Relaxed structures from a DFT study of interstitial N at the coincidence interface of RuAl(110) with Ti-terminated TiN(111)

They can include metastable forms and reference structures, such as a clean host or a free molecule. Learned potentials proposed many of the starting structures, and made any amorphous part.

A slab (Al78N64Ru78Ti84, net moment 13.7 μB), relaxed in r2SCAN with the first 68 atoms held:
304
Lattice="-2.9827 8.4365 0 -17.8964 -4.2182 0 0 0 33.09" pbc="T T F"
N -14.542 -3.151 12.512
N -12.57 -0.913 12.497
N -15.535 -0.338 12.491
N -18.515 0.248 12.505
N -10.617 1.309 12.548
N -13.598 1.882 12.526
N -16.556 2.457 12.535
N -11.647 4.104 12.512
N -14.607 4.693 12.485
N -3.623 5.074 12.537
N -17.485 -2.55 12.551
N -9.612 -1.518 12.564
N -4.587 0.071 12.612
N -7.617 0.705 12.587
N -2.596 2.283 12.603
N -5.631 2.909 12.602
N -19.497 3.048 12.554
N -8.658 3.514 12.564
N -6.622 5.694 12.595
N -9.627 6.313 12.62
N -4.571 7.875 12.579
Ti -11.995 2.434 13.645
Ti -12.896 -2.577 13.671
Ti -15.791 -1.997 13.681
Ti -18.78 -1.41 13.663
Ti -7.98 -0.923 13.706
Ti -10.929 -0.317 13.71
Ti -13.887 0.222 13.735
Ti -16.855 0.752 13.744
Ti -19.837 1.321 13.712
Ti -8.972 1.828 13.741
Ti -14.958 3.036 13.662
Ti -3.946 3.429 13.73
Ti -17.883 3.623 13.701
Ti -20.792 4.231 13.72
Ti -12.997 5.222 13.688
Ti -4.922 6.165 13.694
Ti -7.95 6.827 13.738
Ti -2.849 0.608 13.771
Ti -5.904 1.201 13.764
Ti -7.011 4.033 13.758
Ti -10.038 4.619 13.76
Ru -15.47 -3.628 15.797
Ru -12.335 0.42 15.821
Ru -9.36 0.365 15.821
Ru -15.378 0.53 15.838
Ru -18.414 0.641 15.845
Ru -15.34 4.634 15.788
Ru -6.486 0.363 15.936
Ru -0.652 0.641 15.897
Ru -12.19 4.625 15.875
Ru -6.302 4.822 15.922
Ru -3.452 4.836 15.864
Al -13.932 -1.593 16.047
Ru -3.638 0.549 16
Ru -9.165 4.659 15.965
Al -10.859 -1.746 16.077
Al -17.003 -1.483 16.068
Al -13.752 2.548 16.07
Al -10.732 2.527 16.069
Al -7.798 2.546 16.138
Al -16.845 2.63 16.089
Al -2.088 2.718 16.123
Al -19.919 2.755 16.115
Al -7.808 -1.767 16.24
Al -4.996 2.647 16.172
Al -4.99 6.977 16.248
Al -7.888 6.814 16.363
N -19.55 3.102 5.396
Ti -19.864 1.498 6.426
Ti -17.986 3.601 6.404
Ti -20.791 4.163 6.424
Ti -12.922 -2.599 6.51
Ti -15.884 -1.974 6.53
Ti -18.87 -1.394 6.541
Ti -7.925 -0.964 6.542
Ti -10.901 -0.364 6.516
Ti -13.904 0.225 6.508
Ti -16.872 0.804 6.531
Ti -8.92 1.843 6.541
Ti -11.897 2.448 6.516
Ti -14.913 3.041 6.513
Ti -9.917 4.657 6.542
Ti -12.892 5.257 6.514
Ti -2.95 0.613 6.557
Ti -5.948 1.235 6.552
Ti -3.957 3.453 6.558
Ti -6.946 4.052 6.556
Ti -4.978 6.238 6.571
Ti -7.93 6.858 6.556
N -16.224 -3.673 7.637
N -11.244 -2.049 7.617
N -14.229 -1.457 7.627
N -17.221 -0.863 7.642
N -12.241 0.761 7.621
N -1.315 1.156 7.645
N -15.228 1.356 7.626
N -18.215 1.951 7.629
N -10.249 2.978 7.649
N -13.237 3.574 7.616
N -2.305 3.947 7.639
N -16.216 4.169 7.609
N -11.243 5.793 7.649
N -6.275 -0.44 7.673
N -9.253 0.166 7.652
N -4.288 1.759 7.664
N -7.271 2.374 7.672
N -5.288 4.57 7.68
N -8.268 5.185 7.675
N -3.297 6.774 7.653
N -6.281 7.387 7.682
Ti -14.548 -3.149 8.821
Ti -17.563 -2.545 8.841
Ti -9.59 -1.514 8.845
Ti -12.574 -0.924 8.823
Ti -15.56 -0.325 8.843
Ti -18.557 0.263 8.842
Ti -10.587 1.294 8.849
Ti -13.572 1.891 8.825
Ti -16.548 2.498 8.827
Ti -11.586 4.11 8.85
Ti -14.554 4.71 8.831
Ti -4.621 0.087 8.895
Ti -7.605 0.694 8.879
Ti -2.642 2.275 8.88
Ti -5.611 2.892 8.886
Ti -19.533 3.08 8.854
Ti -8.6 3.507 8.883
Ti -3.617 5.086 8.869
Ti -6.614 5.706 8.891
Ti -9.593 6.318 8.875
Ti -4.618 7.919 8.872
N -12.906 -2.599 10.071
N -15.88 -2.015 10.081
N -18.864 -1.409 10.101
N -7.937 -0.977 10.125
N -10.92 -0.377 10.09
N -13.899 0.213 10.074
N -2.961 0.609 10.137
N -16.882 0.806 10.078
N -5.95 1.225 10.147
N -19.86 1.401 10.101
N -8.936 1.836 10.12
N -11.921 2.432 10.084
N -14.906 3.02 10.068
N -3.962 3.418 10.126
N -17.875 3.614 10.082
N -6.955 4.035 10.138
N -20.853 4.217 10.105
N -9.934 4.649 10.119
N -12.912 5.25 10.088
N -4.945 6.238 10.125
N -7.939 6.85 10.146
Ti -16.206 -3.686 11.343
Ti -11.243 -2.05 11.326
Ti -14.214 -1.461 11.316
Ti -17.205 -0.878 11.329
Ti -12.26 0.762 11.333
Ti -15.223 1.346 11.343
Ti -18.197 1.916 11.344
Ti -10.279 2.971 11.347
Ti -13.267 3.563 11.309
Ti -16.228 4.158 11.312
Ti -6.28 -0.449 11.39
Ti -9.278 0.17 11.362
Ti -1.285 1.131 11.374
Ti -4.271 1.754 11.417
Ti -7.277 2.361 11.392
Ti -2.308 3.939 11.355
Ti -5.302 4.562 11.384
Ti -8.297 5.195 11.408
Ti -11.269 5.785 11.371
Ti -3.275 6.752 11.36
Ti -6.266 7.378 11.397
Al -16.867 4.734 18.047
Al -16.899 -3.649 18.087
Ru -15.394 -1.576 18.088
Ru -12.378 -1.639 18.081
Ru -18.389 -1.535 18.134
Al -10.866 0.45 18.071
Al -16.878 0.546 18.073
Al -13.86 0.485 18.06
Ru -15.347 2.605 18.097
Ru -12.338 2.563 18.107
Ru -9.369 2.569 18.145
Ru -18.371 2.664 18.112
Al -13.844 4.674 18.062
Al -1.973 4.786 18.099
Ru -9.386 -1.671 18.152
Al -7.918 0.466 18.154
Al -4.97 0.514 18.222
Al -1.992 0.57 18.171
Ru -6.415 2.607 18.186
Ru -3.46 2.656 18.174
Al -10.842 4.658 18.151
Al -7.855 4.7 18.209
Al -4.912 4.754 18.168
Ru -3.454 6.903 18.182
Ru -9.395 6.785 18.278
Ru -6.41 6.864 18.279
Al -16.864 -1.578 20.23
Al -13.877 -1.603 20.206
Al -10.899 -1.625 20.237
Ru -18.356 0.535 20.219
Ru -15.365 0.512 20.199
Ru -12.377 0.488 20.202
Ru -9.41 0.481 20.241
Ru -0.455 0.544 20.244
Al -16.857 2.627 20.216
Al -13.864 2.601 20.218
Ru -18.352 4.746 20.2
Ru -15.366 4.716 20.192
Ru -12.384 4.694 20.228
Al -7.931 -1.626 20.316
Ru -6.434 0.496 20.289
Ru -3.442 0.529 20.292
Al -19.838 2.646 20.263
Al -10.883 2.593 20.251
Al -7.911 2.601 20.289
Al -4.929 2.626 20.298
Al -1.953 2.643 20.272
Ru -9.393 4.701 20.28
Ru -6.404 4.728 20.291
Ru -3.43 4.752 20.259
Al -4.911 6.858 20.334
Al -7.906 6.833 20.36
Al -16.851 -3.695 22.337
Ru -15.364 -1.594 22.337
Ru -12.389 -1.606 22.342
Al -16.856 0.516 22.322
Al -13.874 0.506 22.316
Al -10.9 0.499 22.342
Ru -15.366 2.616 22.335
Ru -12.386 2.608 22.349
Al -16.857 4.729 22.315
Al -13.881 4.716 22.326
Ru -18.345 -1.586 22.362
Ru -9.418 -1.613 22.381
Al -7.925 0.499 22.376
Al -4.932 0.51 22.39
Al -1.937 0.522 22.373
Ru -18.343 2.628 22.354
Ru -9.405 2.61 22.383
Ru -6.42 2.617 22.403
Ru -3.435 2.626 22.395
Al -10.902 4.715 22.36
Al -7.908 4.725 22.388
Al -4.916 4.736 22.385
Al -1.938 4.739 22.355
Ru -9.411 6.829 22.416
Ru -6.411 6.843 22.425
Ru -3.422 6.85 22.396
Al -13.876 -1.599 24.445
Ru -18.34 0.515 24.445
Ru -15.365 0.511 24.426
Ru -12.391 0.507 24.436
Al -16.852 2.621 24.448
Al -13.879 2.616 24.445
Ru -18.343 4.733 24.434
Ru -15.37 4.725 24.43
Ru -12.394 4.721 24.448
Al -16.85 -1.595 24.452
Al -10.906 -1.603 24.466
Al -7.924 -1.603 24.495
Ru -9.413 0.506 24.462
Ru -6.426 0.509 24.48
Ru -3.431 0.516 24.479
Ru -0.442 0.519 24.459
Al -19.827 2.624 24.478
Al -10.902 2.615 24.468
Al -7.917 2.617 24.494
Al -4.925 2.621 24.5
Al -1.935 2.624 24.479
Ru -9.409 4.722 24.472
Ru -6.416 4.727 24.483
Ru -3.426 4.732 24.472
Al -7.913 6.837 24.512
Al -4.916 6.841 24.506
Al -16.842 -3.71 26.537
Ru -15.362 -1.598 26.546
Al -16.846 0.511 26.526
Al -13.881 0.51 26.523
Al -10.911 0.51 26.54
Ru -15.364 2.621 26.544
Al -16.855 4.729 26.525
Al -13.888 4.731 26.53
Al -10.91 4.732 26.548
Al -1.925 4.73 26.547
Ru -18.334 -1.597 26.56
Ru -12.397 -1.6 26.552
Ru -9.421 -1.6 26.572
Al -7.925 0.511 26.557
Al -4.927 0.51 26.563
Al -1.93 0.508 26.555
Ru -18.332 2.621 26.558
Ru -12.398 2.619 26.554
Ru -9.417 2.62 26.575
Ru -6.422 2.62 26.588
Ru -3.424 2.621 26.581
Al -7.917 4.731 26.561
Al -4.917 4.731 26.562
Ru -9.413 6.838 26.589
Ru -6.414 6.839 26.594
Ru -3.418 6.84 26.581

A slab (Al78N64Ru78Ti84, net moment 15.5 μB), relaxed in r2SCAN with the first 68 atoms held:
304
Lattice="-2.9827 8.4365 0 -17.8964 -4.2182 0 0 0 33.09" pbc="T T F"
N -14.542 -3.151 12.512
N -12.57 -0.913 12.497
N -15.535 -0.338 12.491
N -18.515 0.248 12.505
N -10.617 1.309 12.548
N -13.598 1.882 12.526
N -16.556 2.457 12.535
N -11.647 4.104 12.512
N -14.607 4.693 12.485
N -3.623 5.074 12.537
N -17.485 -2.55 12.551
N -9.612 -1.518 12.564
N -4.587 0.071 12.612
N -7.617 0.705 12.587
N -2.596 2.283 12.603
N -5.631 2.909 12.602
N -19.497 3.048 12.554
N -8.658 3.514 12.564
N -6.622 5.694 12.595
N -9.627 6.313 12.62
N -4.571 7.875 12.579
Ti -11.995 2.434 13.645
Ti -12.896 -2.577 13.671
Ti -15.791 -1.997 13.681
Ti -18.78 -1.41 13.663
Ti -7.98 -0.923 13.706
Ti -10.929 -0.317 13.71
Ti -13.887 0.222 13.735
Ti -16.855 0.752 13.744
Ti -19.837 1.321 13.712
Ti -8.972 1.828 13.741
Ti -14.958 3.036 13.662
Ti -3.946 3.429 13.73
Ti -17.883 3.623 13.701
Ti -20.792 4.231 13.72
Ti -12.997 5.222 13.688
Ti -4.922 6.165 13.694
Ti -7.95 6.827 13.738
Ti -2.849 0.608 13.771
Ti -5.904 1.201 13.764
Ti -7.011 4.033 13.758
Ti -10.038 4.619 13.76
Ru -15.47 -3.628 15.797
Ru -12.335 0.42 15.821
Ru -9.36 0.365 15.821
Ru -15.378 0.53 15.838
Ru -18.414 0.641 15.845
Ru -15.34 4.634 15.788
Ru -6.486 0.363 15.936
Ru -0.652 0.641 15.897
Ru -12.19 4.625 15.875
Ru -6.302 4.822 15.922
Ru -3.452 4.836 15.864
Al -13.932 -1.593 16.047
Ru -3.638 0.549 16
Ru -9.165 4.659 15.965
Al -10.859 -1.746 16.077
Al -17.003 -1.483 16.068
Al -13.752 2.548 16.07
Al -10.732 2.527 16.069
Al -7.798 2.546 16.138
Al -16.845 2.63 16.089
Al -2.088 2.718 16.123
Al -19.919 2.755 16.115
Al -7.808 -1.767 16.24
Al -4.996 2.647 16.172
Al -4.99 6.977 16.248
Al -7.888 6.814 16.363
N -6.283 7.355 5.389
Ti -17.88 -4.211 6.548
Ti -12.897 -2.585 6.499
Ti -15.886 -1.992 6.507
Ti -18.885 -1.403 6.531
Ti -7.914 -0.962 6.544
Ti -10.913 -0.366 6.514
Ti -13.895 0.227 6.502
Ti -2.992 0.528 6.475
Ti -16.883 0.82 6.506
Ti -19.885 1.423 6.532
Ti -8.922 1.84 6.537
Ti -11.907 2.443 6.515
Ti -14.887 3.038 6.504
Ti -17.877 3.633 6.51
Ti -9.903 4.659 6.54
Ti -12.894 5.257 6.517
Ti -5.047 6.321 6.453
Ti -7.832 6.893 6.462
Ti -5.953 1.225 6.57
Ti -3.983 3.431 6.553
Ti -6.946 4.039 6.577
N -16.223 -3.675 7.626
N -11.239 -2.049 7.624
N -14.228 -1.454 7.616
N -17.222 -0.862 7.625
N -9.255 0.162 7.646
N -12.239 0.762 7.624
N -1.31 1.141 7.65
N -15.226 1.354 7.616
N -18.216 1.948 7.626
N -10.252 2.98 7.642
N -13.233 3.576 7.623
N -2.316 3.955 7.642
N -16.219 4.166 7.615
N -11.235 5.793 7.642
N -6.273 -0.436 7.677
N -4.298 1.755 7.669
N -7.272 2.372 7.668
N -5.295 4.571 7.663
N -8.26 5.186 7.663
N -3.301 6.779 7.655
N -6.282 7.394 7.835
Ti -14.564 -3.14 8.822
Ti -17.536 -2.544 8.843
Ti -9.583 -1.516 8.844
Ti -12.571 -0.921 8.824
Ti -15.562 -0.327 8.827
Ti -18.552 0.269 8.84
Ti -10.586 1.294 8.846
Ti -13.571 1.887 8.826
Ti -2.636 2.263 8.848
Ti -16.554 2.479 8.827
Ti -19.521 3.086 8.85
Ti -11.581 4.115 8.847
Ti -14.566 4.705 8.825
Ti -3.646 5.101 8.846
Ti -4.641 0.101 8.912
Ti -7.614 0.703 8.881
Ti -5.623 2.886 8.89
Ti -8.602 3.499 8.88
Ti -6.615 5.687 8.894
Ti -9.573 6.32 8.853
Ti -4.598 7.913 8.888
N -12.905 -2.599 10.071
N -15.877 -2.009 10.082
N -18.867 -1.411 10.098
N -7.934 -0.979 10.123
N -10.92 -0.377 10.089
N -13.901 0.212 10.071
N -2.96 0.615 10.144
N -16.879 0.802 10.077
N -19.863 1.402 10.096
N -8.94 1.835 10.123
N -11.922 2.432 10.082
N -14.905 3.019 10.069
N -3.962 3.417 10.12
N -17.874 3.613 10.083
N -6.956 4.036 10.143
N -20.848 4.219 10.11
N -9.932 4.652 10.116
N -12.911 5.25 10.085
N -4.947 6.234 10.133
N -5.952 1.227 10.155
N -7.94 6.849 10.151
Ti -16.209 -3.687 11.348
Ti -11.242 -2.051 11.326
Ti -14.215 -1.461 11.312
Ti -17.205 -0.878 11.325
Ti -12.261 0.762 11.335
Ti -15.222 1.345 11.344
Ti -18.195 1.916 11.35
Ti -10.279 2.97 11.345
Ti -13.265 3.565 11.31
Ti -16.227 4.157 11.313
Ti -6.283 -0.45 11.389
Ti -9.281 0.17 11.362
Ti -1.289 1.136 11.379
Ti -4.266 1.757 11.419
Ti -7.274 2.361 11.39
Ti -2.31 3.938 11.354
Ti -5.299 4.562 11.388
Ti -8.3 5.196 11.408
Ti -11.267 5.785 11.371
Ti -3.271 6.747 11.364
Ti -6.268 7.378 11.395
Al -16.867 4.732 18.047
Al -16.899 -3.651 18.087
Ru -15.394 -1.578 18.088
Ru -12.378 -1.64 18.081
Ru -18.389 -1.537 18.134
Al -10.866 0.449 18.071
Al -16.878 0.545 18.073
Al -13.86 0.484 18.06
Ru -15.347 2.603 18.097
Ru -12.339 2.562 18.107
Ru -9.369 2.567 18.145
Ru -18.371 2.663 18.112
Al -13.844 4.673 18.062
Al -1.973 4.785 18.099
Ru -9.386 -1.672 18.152
Al -7.918 0.465 18.154
Al -4.97 0.513 18.222
Al -1.992 0.568 18.171
Ru -6.415 2.605 18.186
Ru -3.46 2.655 18.174
Al -10.842 4.656 18.151
Al -7.855 4.699 18.209
Al -4.912 4.752 18.168
Ru -3.454 6.902 18.183
Ru -9.395 6.784 18.278
Ru -6.41 6.863 18.28
Al -16.864 -1.581 20.23
Al -13.877 -1.605 20.206
Al -10.899 -1.627 20.237
Ru -18.356 0.532 20.219
Ru -15.366 0.51 20.199
Ru -12.378 0.485 20.203
Ru -9.41 0.479 20.241
Ru -0.455 0.542 20.244
Al -16.857 2.625 20.216
Al -13.865 2.598 20.218
Ru -18.352 4.744 20.2
Ru -15.366 4.713 20.192
Ru -12.384 4.692 20.228
Al -7.931 -1.628 20.316
Ru -6.434 0.494 20.289
Ru -3.442 0.527 20.293
Al -19.838 2.644 20.263
Al -10.883 2.591 20.251
Al -7.911 2.598 20.289
Al -4.929 2.623 20.299
Al -1.953 2.641 20.272
Ru -9.393 4.699 20.28
Ru -6.404 4.726 20.292
Ru -3.43 4.749 20.259
Al -4.911 6.855 20.334
Al -7.906 6.831 20.36
Al -16.851 -3.699 22.338
Ru -15.364 -1.597 22.337
Ru -12.389 -1.61 22.342
Al -16.856 0.513 22.322
Al -13.874 0.503 22.316
Al -10.9 0.496 22.342
Ru -15.366 2.613 22.335
Ru -12.386 2.604 22.35
Al -16.857 4.725 22.315
Al -13.881 4.713 22.326
Ru -18.345 -1.59 22.363
Ru -9.418 -1.616 22.381
Al -7.925 0.496 22.376
Al -4.932 0.506 22.391
Al -1.936 0.519 22.373
Ru -18.343 2.624 22.355
Ru -9.405 2.607 22.383
Ru -6.42 2.614 22.404
Ru -3.435 2.623 22.395
Al -10.902 4.712 22.36
Al -7.908 4.722 22.388
Al -4.916 4.732 22.385
Al -1.938 4.735 22.355
Ru -9.411 6.826 22.417
Ru -6.411 6.839 22.425
Ru -3.422 6.847 22.396
Al -13.876 -1.603 24.445
Ru -18.34 0.51 24.445
Ru -15.365 0.507 24.426
Ru -12.391 0.503 24.436
Al -16.852 2.617 24.449
Al -13.879 2.612 24.445
Ru -18.343 4.729 24.435
Ru -15.37 4.721 24.43
Ru -12.394 4.717 24.449
Al -16.85 -1.599 24.452
Al -10.906 -1.607 24.466
Al -7.924 -1.607 24.495
Ru -9.413 0.502 24.462
Ru -6.426 0.505 24.48
Ru -3.431 0.512 24.479
Ru -0.443 0.515 24.459
Al -19.827 2.62 24.478
Al -10.902 2.611 24.468
Al -7.917 2.613 24.494
Al -4.925 2.616 24.5
Al -1.935 2.62 24.479
Ru -9.409 4.718 24.473
Ru -6.416 4.723 24.483
Ru -3.426 4.728 24.472
Al -7.913 6.833 24.512
Al -4.916 6.837 24.506
Al -16.842 -3.715 26.537
Ru -15.362 -1.603 26.546
Al -16.846 0.507 26.526
Al -13.881 0.505 26.523
Al -10.911 0.505 26.54
Ru -15.364 2.616 26.544
Al -16.855 4.724 26.525
Al -13.888 4.727 26.53
Al -10.91 4.727 26.548
Al -1.926 4.726 26.547
Ru -18.334 -1.601 26.561
Ru -12.397 -1.605 26.552
Ru -9.421 -1.604 26.572
Al -7.925 0.506 26.557
Al -4.927 0.505 26.563
Al -1.93 0.504 26.555
Ru -18.332 2.616 26.558
Ru -12.398 2.614 26.554
Ru -9.417 2.615 26.575
Ru -6.422 2.615 26.588
Ru -3.424 2.616 26.581
Al -7.917 4.726 26.562
Al -4.917 4.726 26.563
Ru -9.413 6.833 26.589
Ru -6.414 6.834 26.594
Ru -3.418 6.835 26.582

A slab (Al78N64Ru78Ti84, net moment 13.9 μB), relaxed in r2SCAN with the first 68 atoms held:
304
Lattice="-2.9827 8.4365 0 -17.8964 -4.2182 0 0 0 33.09" pbc="T T F"
N -14.542 -3.151 12.512
N -12.57 -0.913 12.497
N -15.535 -0.338 12.491
N -18.515 0.248 12.505
N -10.617 1.309 12.548
N -13.598 1.882 12.526
N -16.556 2.457 12.535
N -11.647 4.104 12.512
N -14.607 4.693 12.485
N -3.623 5.074 12.537
N -17.485 -2.55 12.551
N -9.612 -1.518 12.564
N -4.587 0.071 12.612
N -7.617 0.705 12.587
N -2.596 2.283 12.603
N -5.631 2.909 12.602
N -19.497 3.048 12.554
N -8.658 3.514 12.564
N -6.622 5.694 12.595
N -9.627 6.313 12.62
N -4.571 7.875 12.579
Ti -11.995 2.434 13.645
Ti -12.896 -2.577 13.671
Ti -15.791 -1.997 13.681
Ti -18.78 -1.41 13.663
Ti -7.98 -0.923 13.706
Ti -10.929 -0.317 13.71
Ti -13.887 0.222 13.735
Ti -16.855 0.752 13.744
Ti -19.837 1.321 13.712
Ti -8.972 1.828 13.741
Ti -14.958 3.036 13.662
Ti -3.946 3.429 13.73
Ti -17.883 3.623 13.701
Ti -20.792 4.231 13.72
Ti -12.997 5.222 13.688
Ti -4.922 6.165 13.694
Ti -7.95 6.827 13.738
Ti -2.849 0.608 13.771
Ti -5.904 1.201 13.764
Ti -7.011 4.033 13.758
Ti -10.038 4.619 13.76
Ru -15.47 -3.628 15.797
Ru -12.335 0.42 15.821
Ru -9.36 0.365 15.821
Ru -15.378 0.53 15.838
Ru -18.414 0.641 15.845
Ru -15.34 4.634 15.788
Ru -6.486 0.363 15.936
Ru -0.652 0.641 15.897
Ru -12.19 4.625 15.875
Ru -6.302 4.822 15.922
Ru -3.452 4.836 15.864
Al -13.932 -1.593 16.047
Ru -3.638 0.549 16
Ru -9.165 4.659 15.965
Al -10.859 -1.746 16.077
Al -17.003 -1.483 16.068
Al -13.752 2.548 16.07
Al -10.732 2.527 16.069
Al -7.798 2.546 16.138
Al -16.845 2.63 16.089
Al -2.088 2.718 16.123
Al -19.919 2.755 16.115
Al -7.808 -1.767 16.24
Al -4.996 2.647 16.172
Al -4.99 6.977 16.248
Al -7.888 6.814 16.363
Ti -17.89 -4.203 6.53
Ti -12.9 -2.586 6.501
Ti -15.892 -1.992 6.508
Ti -18.882 -1.392 6.531
Ti -7.923 -0.965 6.541
Ti -10.908 -0.364 6.515
Ti -13.898 0.226 6.502
Ti -16.889 0.818 6.508
Ti -19.877 1.419 6.528
Ti -8.919 1.845 6.538
Ti -11.9 2.445 6.516
Ti -14.89 3.04 6.504
Ti -17.882 3.633 6.511
Ti -9.914 4.658 6.541
Ti -12.895 5.257 6.517
Ti -4.96 6.248 6.55
Ti -2.974 0.623 6.551
Ti -5.945 1.236 6.555
Ti -3.969 3.437 6.551
Ti -6.941 4.049 6.556
Ti -7.932 6.863 6.556
N -16.224 -3.674 7.629
N -11.242 -2.048 7.623
N -14.23 -1.455 7.616
N -17.218 -0.861 7.63
N -9.254 0.165 7.648
N -12.239 0.762 7.623
N -15.228 1.354 7.615
N -18.214 1.952 7.63
N -10.25 2.979 7.647
N -13.235 3.574 7.622
N -16.222 4.166 7.616
N -11.243 5.792 7.648
N -6.275 -0.438 7.674
N -1.311 1.149 7.657
N -4.291 1.76 7.676
N -7.271 2.373 7.672
N -2.307 3.96 7.654
N -5.289 4.572 7.675
N -8.266 5.185 7.672
N -3.3 6.775 7.656
N -6.281 7.387 7.677
Ti -14.565 -3.139 8.823
Ti -17.542 -2.546 8.846
Ti -9.59 -1.515 8.845
Ti -12.573 -0.921 8.824
Ti -15.559 -0.326 8.828
Ti -18.543 0.272 8.846
Ti -10.586 1.294 8.848
Ti -13.571 1.888 8.825
Ti -16.552 2.481 8.828
Ti -19.532 3.083 8.848
Ti -14.569 4.705 8.827
Ti -4.623 0.086 8.899
Ti -7.605 0.695 8.877
Ti -2.628 2.278 8.875
Ti -5.613 2.891 8.89
Ti -8.599 3.507 8.881
Ti -11.586 4.111 8.85
Ti -3.628 5.094 8.871
Ti -6.613 5.707 8.886
Ti -9.594 6.317 8.874
Ti -4.621 7.908 8.875
N -12.906 -2.599 10.071
N -15.878 -2.01 10.081
N -18.864 -1.41 10.103
N -7.937 -0.978 10.125
N -10.921 -0.377 10.089
N -13.901 0.212 10.071
N -2.961 0.61 10.137
N -16.877 0.803 10.078
N -5.95 1.226 10.148
N -19.859 1.403 10.101
N -8.936 1.835 10.119
N -11.922 2.431 10.083
N -14.906 3.019 10.069
N -3.962 3.416 10.127
N -17.876 3.614 10.081
N -6.954 4.036 10.137
N -20.851 4.217 10.106
N -9.935 4.65 10.119
N -12.913 5.249 10.086
N -4.951 6.236 10.129
N -7.938 6.85 10.146
Ti -16.206 -3.687 11.35
Ti -11.242 -2.051 11.326
Ti -14.215 -1.462 11.312
Ti -17.205 -0.879 11.325
Ti -12.261 0.762 11.334
Ti -15.223 1.345 11.343
Ti -10.28 2.971 11.347
Ti -13.266 3.564 11.31
Ti -16.227 4.158 11.315
Ti -6.28 -0.448 11.389
Ti -9.279 0.17 11.362
Ti -1.287 1.131 11.378
Ti -4.27 1.754 11.418
Ti -18.197 1.917 11.35
Ti -7.277 2.36 11.392
Ti -2.309 3.938 11.36
Ti -5.303 4.562 11.386
Ti -8.296 5.195 11.406
Ti -11.267 5.785 11.373
Ti -3.272 6.752 11.365
Ti -6.266 7.378 11.399
Al -16.866 4.732 18.043
Al -16.901 -3.651 18.086
Ru -15.395 -1.578 18.086
Ru -12.377 -1.641 18.08
Ru -18.39 -1.538 18.134
Al -10.865 0.449 18.071
Al -16.879 0.545 18.072
Al -13.86 0.483 18.058
Ru -15.347 2.603 18.096
Ru -12.338 2.562 18.105
Ru -9.368 2.568 18.144
Ru -18.372 2.662 18.112
Al -13.842 4.673 18.059
Al -1.974 4.784 18.099
Ru -9.385 -1.672 18.152
Al -7.916 0.464 18.156
Al -4.97 0.513 18.224
Al -1.994 0.568 18.174
Ru -6.415 2.606 18.186
Ru -3.46 2.654 18.174
Al -10.84 4.657 18.152
Al -7.854 4.699 18.211
Al -4.913 4.752 18.17
Ru -3.456 6.901 18.183
Ru -9.394 6.784 18.279
Ru -6.411 6.863 18.281
Al -16.86 -1.581 20.225
Al -13.879 -1.605 20.204
Al -10.898 -1.626 20.235
Ru -18.356 0.532 20.218
Ru -15.365 0.51 20.196
Ru -12.378 0.485 20.199
Ru -9.406 0.479 20.242
Ru -0.456 0.54 20.246
Al -16.855 2.624 20.213
Al -13.862 2.598 20.216
Al -10.886 2.591 20.245
Ru -18.351 4.743 20.195
Ru -15.365 4.713 20.188
Ru -12.384 4.693 20.226
Al -7.928 -1.627 20.318
Ru -6.431 0.494 20.295
Ru -3.445 0.525 20.298
Al -19.841 2.643 20.265
Al -7.91 2.6 20.288
Al -4.928 2.624 20.302
Al -1.953 2.639 20.27
Ru -9.391 4.702 20.284
Ru -6.404 4.729 20.295
Ru -3.43 4.75 20.259
Al -4.915 6.856 20.34
Al -7.903 6.831 20.369
Al -16.847 -3.701 22.33
Ru -15.364 -1.597 22.339
Ru -12.392 -1.611 22.338
Al -16.854 0.515 22.319
Al -13.873 0.503 22.312
Al -10.904 0.494 22.335
Ru -18.339 2.625 22.347
Ru -15.363 2.613 22.332
Al -16.855 4.726 22.308
Al -13.882 4.713 22.321
Ru -18.334 -1.588 22.352
Ru -9.419 -1.616 22.377
Al -7.92 0.498 22.383
Al -4.93 0.508 22.416
Al -1.943 0.52 22.383
Ru -12.384 2.605 22.352
Ru -9.416 2.607 22.372
Ru -6.424 2.612 22.4
Ru -3.431 2.624 22.392
Al -10.901 4.717 22.359
Al -7.904 4.725 22.397
Al -4.919 4.73 22.39
Al -1.938 4.737 22.356
Ru -9.41 6.832 22.424
Ru -6.412 6.843 22.439
Ru -3.424 6.847 22.398
Al -13.877 -1.603 24.448
Ru -18.334 0.517 24.44
Ru -15.363 0.507 24.421
Ru -12.392 0.5 24.431
Ru -0.43 0.51 24.449
Al -16.85 2.616 24.441
Al -13.878 2.61 24.447
Al -1.895 2.616 24.444
Ru -18.338 4.729 24.424
Ru -15.371 4.72 24.424
Ru -12.4 4.716 24.44
Al -16.854 -1.597 24.465
Al -10.91 -1.611 24.459
Al -7.925 -1.605 24.488
Ru -9.424 0.494 24.453
Ru -6.429 0.524 24.525
Ru -3.433 0.533 24.528
Al -19.823 2.614 24.468
Al -10.9 2.609 24.482
Al -7.958 2.609 24.457
Al -4.924 2.615 24.467
Ru -9.417 4.72 24.471
Ru -6.413 4.699 24.512
Ru -3.422 4.707 24.49
Al -7.911 6.826 24.528
Al -4.916 6.849 24.515
Al -16.827 -3.682 26.532
Ru -15.358 -1.597 26.546
Ru -12.388 -1.606 26.547
Al -16.857 0.496 26.529
Al -13.883 0.498 26.519
Al -10.901 0.507 26.541
Al -7.961 0.482 26.548
Ru -18.328 2.625 26.548
Ru -15.373 2.607 26.538
Al -16.85 4.73 26.52
Al -13.892 4.71 26.527
Al -10.93 4.679 26.548
Al -4.884 4.837 26.531
Ru -18.372 -1.598 26.569
Ru -9.427 -1.627 26.562
Al -4.954 0.35 26.615
Al -1.898 0.486 26.553
Ru -12.406 2.593 26.555
Ru -9.379 2.608 26.582
Ru -6.37 2.627 26.644
Ru -3.481 2.62 26.644
Al -7.925 4.736 26.585
Al -1.914 4.741 26.56
Ru -9.461 6.782 26.596
Ru -6.403 6.821 26.613
Ru -3.374 6.866 26.583
N -4.927 2.069 27.655
